Relaxed crystal structures

CaPbF6 (Fm-3m), relaxed in r2SCAN0:
{"group": "Fm-3m", "cell": {"a": 8.57}, "sites": [["Ca", "4a", 0, 0, 0], ["Pb", "4b", 0.5, 0.5, 0.5], ["F", "24e", 0.2616, 0, 0]]}
